Relaxed structures from a DFT study of NH2N adsorbed on Ir(211)

They can include metastable forms and reference structures, such as a clean host or a free molecule. Learned potentials proposed many of the starting structures, and made any amorphous part.

A slab (H2Ir72N2), relaxed in rev-vdW-DF2 with the first 36 atoms held:
76
Lattice="10.5678 0 0 -2.1136 10.3543 0 0 0 25" pbc="T T F"
Ir 9.511 0.863 6
Ir 7.397 2.589 6
Ir 5.284 4.314 6
Ir 3.17 6.04 6
Ir 1.057 7.766 6
Ir -1.057 9.492 6
Ir 3.523 0 6.788
Ir 1.409 1.726 6.788
Ir -0.705 3.451 6.788
Ir 7.75 5.177 6.788
Ir 5.636 6.903 6.788
Ir 3.523 8.629 6.788
Ir 5.988 0.863 7.575
Ir 3.875 2.589 7.575
Ir 1.761 4.314 7.575
Ir -0.352 6.04 7.575
Ir 8.102 7.766 7.575
Ir 5.988 9.492 7.575
Ir 0 0 8.363
Ir 8.454 1.726 8.363
Ir 6.341 3.451 8.363
Ir 4.227 5.177 8.363
Ir 2.114 6.903 8.363
Ir 0 8.629 8.363
Ir 2.466 0.863 9.151
Ir 0.352 2.589 9.151
Ir 8.806 4.314 9.151
Ir 6.693 6.04 9.151
Ir 4.579 7.766 9.151
Ir 2.466 9.492 9.151
Ir 7.045 0 9.938
Ir 4.932 1.726 9.938
Ir 2.818 3.451 9.938
Ir 0.705 5.177 9.938
Ir -1.409 6.903 9.938
Ir 7.045 8.629 9.938
Ir 9.497 0.846 10.716
Ir 7.376 2.572 10.714
Ir 5.268 4.293 10.719
Ir 3.155 6.021 10.719
Ir 1.039 7.746 10.719
Ir -1.069 9.468 10.714
Ir 1.387 1.697 11.463
Ir 9.839 3.425 11.463
Ir 7.728 5.156 11.457
Ir 5.619 6.879 11.458
Ir 3.503 8.607 11.458
Ir 1.393 10.328 11.457
Ir 5.99 9.494 12.245
Ir 6.012 0.854 12.283
Ir 3.886 2.594 12.26
Ir 1.767 4.322 12.257
Ir -0.349 6.052 12.26
Ir 8.088 7.787 12.283
Ir 0.008 0.002 13.117
Ir 8.454 1.734 13.117
Ir 6.341 3.448 13.139
Ir -0.003 8.628 13.139
Ir 4.232 5.178 13.159
Ir 2.114 6.908 13.159
Ir 2.457 0.855 13.781
Ir 0.351 2.587 13.783
Ir 8.8 4.304 13.781
Ir 6.681 6.024 13.772
Ir 4.549 7.729 13.761
Ir 2.452 9.477 13.772
Ir 4.872 1.648 14.505
Ir 2.769 3.376 14.503
Ir 0.641 5.115 14.503
Ir 9.094 6.829 14.505
Ir 7.05 8.565 14.583
Ir 4.869 10.347 14.583
N 6.294 9.866 15.823
N 8.885 0.096 16.9
H 8.49 1.004 17.152
H 7.739 10.245 17.153

A slab (H2Ir72N2), relaxed in rev-vdW-DF2 with the first 36 atoms held:
76
Lattice="10.5678 0 0 -2.1136 10.3543 0 0 0 25" pbc="T T F"
Ir 9.511 0.863 6
Ir 7.397 2.589 6
Ir 5.284 4.314 6
Ir 3.17 6.04 6
Ir 1.057 7.766 6
Ir -1.057 9.492 6
Ir 3.523 0 6.788
Ir 1.409 1.726 6.788
Ir -0.705 3.451 6.788
Ir 7.75 5.177 6.788
Ir 5.636 6.903 6.788
Ir 3.523 8.629 6.788
Ir 5.988 0.863 7.575
Ir 3.875 2.589 7.575
Ir 1.761 4.314 7.575
Ir -0.352 6.04 7.575
Ir 8.102 7.766 7.575
Ir 5.988 9.492 7.575
Ir 0 0 8.363
Ir 8.454 1.726 8.363
Ir 6.341 3.451 8.363
Ir 4.227 5.177 8.363
Ir 2.114 6.903 8.363
Ir 0 8.629 8.363
Ir 2.466 0.863 9.151
Ir 0.352 2.589 9.151
Ir 8.806 4.314 9.151
Ir 6.693 6.04 9.151
Ir 4.579 7.766 9.151
Ir 2.466 9.492 9.151
Ir 7.045 0 9.938
Ir 4.932 1.726 9.938
Ir 2.818 3.451 9.938
Ir 0.705 5.177 9.938
Ir -1.409 6.903 9.938
Ir 7.045 8.629 9.938
Ir 9.496 0.844 10.719
Ir 7.38 2.569 10.719
Ir 5.272 4.291 10.714
Ir 3.156 6.023 10.717
Ir 1.036 7.749 10.714
Ir -1.072 9.47 10.719
Ir 1.392 1.702 11.458
Ir 9.844 3.43 11.458
Ir 7.734 5.151 11.457
Ir 5.615 6.874 11.463
Ir 3.498 8.602 11.463
Ir 1.387 10.333 11.457
Ir 1.763 4.317 12.245
Ir 5.991 0.875 12.26
Ir 3.861 2.61 12.283
Ir -0.329 6.031 12.283
Ir 8.113 7.771 12.26
Ir 5.995 9.499 12.257
Ir 6.338 3.452 13.139
Ir 4.235 5.179 13.118
Ir 2.114 6.91 13.118
Ir 0.001 8.626 13.139
Ir 0.005 0.001 13.158
Ir 8.454 1.731 13.158
Ir 2.454 0.847 13.772
Ir 0.322 2.551 13.761
Ir 8.793 4.3 13.772
Ir 6.684 6.032 13.781
Ir 4.578 7.764 13.783
Ir 2.46 9.481 13.781
Ir 4.867 1.652 14.505
Ir 9.099 6.825 14.505
Ir 6.997 8.554 14.503
Ir 4.868 10.292 14.503
Ir 2.822 3.388 14.583
Ir 0.642 5.168 14.583
N 2.053 4.672 15.832
N 2.509 5.23 16.932
H 3.47 5.016 17.202
H 2.107 6.129 17.202

A slab (H2Ir72N2), relaxed in rev-vdW-DF2 with the first 36 atoms held:
76
Lattice="10.5678 0 0 -2.1136 10.3543 0 0 0 25" pbc="T T F"
Ir 9.511 0.863 6
Ir 7.397 2.589 6
Ir 5.284 4.314 6
Ir 3.17 6.04 6
Ir 1.057 7.766 6
Ir -1.057 9.492 6
Ir 3.523 0 6.788
Ir 1.409 1.726 6.788
Ir -0.705 3.451 6.788
Ir 7.75 5.177 6.788
Ir 5.636 6.903 6.788
Ir 3.523 8.629 6.788
Ir 5.988 0.863 7.575
Ir 3.875 2.589 7.575
Ir 1.761 4.314 7.575
Ir -0.352 6.04 7.575
Ir 8.102 7.766 7.575
Ir 5.988 9.492 7.575
Ir 0 0 8.363
Ir 8.454 1.726 8.363
Ir 6.341 3.451 8.363
Ir 4.227 5.177 8.363
Ir 2.114 6.903 8.363
Ir 0 8.629 8.363
Ir 2.466 0.863 9.151
Ir 0.352 2.589 9.151
Ir 8.806 4.314 9.151
Ir 6.693 6.04 9.151
Ir 4.579 7.766 9.151
Ir 2.466 9.492 9.151
Ir 7.045 0 9.938
Ir 4.932 1.726 9.938
Ir 2.818 3.451 9.938
Ir 0.705 5.177 9.938
Ir -1.409 6.903 9.938
Ir 7.045 8.629 9.938
Ir 9.49 0.846 10.714
Ir 7.382 2.568 10.719
Ir 5.269 4.295 10.719
Ir 3.153 6.021 10.719
Ir 1.045 7.742 10.714
Ir -1.071 9.474 10.716
Ir 1.385 1.699 11.463
Ir 9.841 3.43 11.457
Ir 7.733 5.154 11.458
Ir 5.617 6.881 11.458
Ir 3.506 8.603 11.457
Ir 1.387 10.325 11.463
Ir 8.104 7.768 12.245
Ir 6 0.869 12.26
Ir 3.881 2.596 12.257
Ir 1.765 4.326 12.26
Ir -0.366 6.062 12.284
Ir 6.012 9.482 12.284
Ir 0 0.008 13.117
Ir 8.455 1.722 13.139
Ir 2.11 6.903 13.139
Ir 0.008 8.631 13.117
Ir 6.346 3.453 13.159
Ir 4.228 5.183 13.159
Ir 2.464 0.861 13.783
Ir 0.346 2.579 13.781
Ir 8.795 4.298 13.772
Ir 6.663 6.004 13.761
Ir 4.566 7.751 13.772
Ir 2.457 9.484 13.781
Ir 4.883 1.651 14.503
Ir 2.755 3.389 14.503
Ir 0.64 5.103 14.505
Ir 4.872 10.276 14.505
Ir 9.166 6.84 14.583
Ir 6.982 8.623 14.583
N 8.421 8.156 15.814
N -1.65 8.765 16.868
H -0.676 8.567 17.105
H 8.531 9.681 17.103

A slab (H2Ir72N2), relaxed in rev-vdW-DF2 with the first 36 atoms held:
76
Lattice="10.5678 0 0 -2.1136 10.3543 0 0 0 25" pbc="T T F"
Ir 9.511 0.863 6
Ir 7.397 2.589 6
Ir 5.284 4.314 6
Ir 3.17 6.04 6
Ir 1.057 7.766 6
Ir -1.057 9.492 6
Ir 3.523 0 6.788
Ir 1.409 1.726 6.788
Ir -0.705 3.451 6.788
Ir 7.75 5.177 6.788
Ir 5.636 6.903 6.788
Ir 3.523 8.629 6.788
Ir 5.988 0.863 7.575
Ir 3.875 2.589 7.575
Ir 1.761 4.314 7.575
Ir -0.352 6.04 7.575
Ir 8.102 7.766 7.575
Ir 5.988 9.492 7.575
Ir 0 0 8.363
Ir 8.454 1.726 8.363
Ir 6.341 3.451 8.363
Ir 4.227 5.177 8.363
Ir 2.114 6.903 8.363
Ir 0 8.629 8.363
Ir 2.466 0.863 9.151
Ir 0.352 2.589 9.151
Ir 8.806 4.314 9.151
Ir 6.693 6.04 9.151
Ir 4.579 7.766 9.151
Ir 2.466 9.492 9.151
Ir 7.045 0 9.938
Ir 4.932 1.726 9.938
Ir 2.818 3.451 9.938
Ir 0.705 5.177 9.938
Ir -1.409 6.903 9.938
Ir 7.045 8.629 9.938
Ir 9.496 0.843 10.718
Ir 7.385 2.569 10.715
Ir 5.275 4.303 10.715
Ir 3.154 6.023 10.715
Ir 1.041 7.747 10.718
Ir -1.073 9.472 10.721
Ir 9.849 3.426 11.448
Ir 3.501 8.609 11.448
Ir 1.399 1.691 11.479
Ir 7.731 5.149 11.46
Ir 5.613 6.879 11.46
Ir 1.377 10.337 11.479
Ir 3.892 2.609 12.235
Ir 5.973 0.882 12.271
Ir 1.783 4.303 12.271
Ir -0.34 6.039 12.259
Ir 8.104 7.768 12.254
Ir 5.985 9.504 12.259
Ir 8.451 1.734 13.14
Ir 6.341 3.455 13.133
Ir 4.231 5.178 13.133
Ir 2.122 6.902 13.14
Ir 0.001 8.612 13.145
Ir 8.437 10.352 13.146
Ir 2.422 0.809 13.811
Ir 0.313 2.585 13.767
Ir 8.8 4.308 13.781
Ir 6.689 6.036 13.783
Ir 4.575 7.758 13.781
Ir 2.47 9.453 13.767
Ir 0.655 5.101 14.501
Ir 9.105 6.832 14.5
Ir 6.986 8.562 14.499
Ir 4.867 10.29 14.501
Ir 4.923 1.664 14.58
Ir 2.759 3.432 14.58
N 3.488 2.115 15.901
N 2.569 0.99 15.959
H 3.006 0.18 16.419
H 1.688 1.256 16.419

A slab (H2Ir72N2), relaxed in rev-vdW-DF2 with the first 36 atoms held:
76
Lattice="10.5678 0 0 -2.1136 10.3543 0 0 0 25" pbc="T T F"
Ir 9.511 0.863 6
Ir 7.397 2.589 6
Ir 5.284 4.314 6
Ir 3.17 6.04 6
Ir 1.057 7.766 6
Ir -1.057 9.492 6
Ir 3.523 0 6.788
Ir 1.409 1.726 6.788
Ir -0.705 3.451 6.788
Ir 7.75 5.177 6.788
Ir 5.636 6.903 6.788
Ir 3.523 8.629 6.788
Ir 5.988 0.863 7.575
Ir 3.875 2.589 7.575
Ir 1.761 4.314 7.575
Ir -0.352 6.04 7.575
Ir 8.102 7.766 7.575
Ir 5.988 9.492 7.575
Ir 0 0 8.363
Ir 8.454 1.726 8.363
Ir 6.341 3.451 8.363
Ir 4.227 5.177 8.363
Ir 2.114 6.903 8.363
Ir 0 8.629 8.363
Ir 2.466 0.863 9.151
Ir 0.352 2.589 9.151
Ir 8.806 4.314 9.151
Ir 6.693 6.04 9.151
Ir 4.579 7.766 9.151
Ir 2.466 9.492 9.151
Ir 7.045 0 9.938
Ir 4.932 1.726 9.938
Ir 2.818 3.451 9.938
Ir 0.705 5.177 9.938
Ir -1.409 6.903 9.938
Ir 7.045 8.629 9.938
Ir 9.502 0.852 10.717
Ir 7.384 2.57 10.718
Ir 5.269 4.295 10.72
Ir 3.156 6.022 10.719
Ir 1.04 7.747 10.72
Ir -1.072 9.475 10.718
Ir 7.729 5.153 11.448
Ir 1.39 10.33 11.448
Ir 1.389 1.702 11.458
Ir 9.844 3.427 11.458
Ir 5.613 6.886 11.471
Ir 3.511 8.602 11.471
Ir 6.001 9.507 12.233
Ir 5.999 0.855 12.256
Ir 3.88 2.595 12.257
Ir 1.764 4.318 12.256
Ir -0.347 6.047 12.257
Ir 8.092 7.774 12.256
Ir 6.339 3.444 13.137
Ir -0.007 8.626 13.137
Ir 8.446 1.719 13.156
Ir 4.23 5.18 13.157
Ir 2.116 6.906 13.157
Ir 8.449 10.345 13.156
Ir 2.456 0.855 13.781
Ir 0.343 2.577 13.781
Ir 8.801 4.303 13.781
Ir 6.707 5.984 13.767
Ir 4.53 7.705 13.85
Ir 2.408 9.494 13.767
Ir 4.877 1.657 14.499
Ir 2.76 3.38 14.5
Ir 0.646 5.106 14.5
Ir 9.102 6.836 14.499
Ir 4.858 10.333 14.55
Ir 7.04 8.552 14.55
N 5.308 8.658 15.562
N 5.05 8.341 16.868
H 5.378 7.398 17.1
H 4.064 8.488 17.105
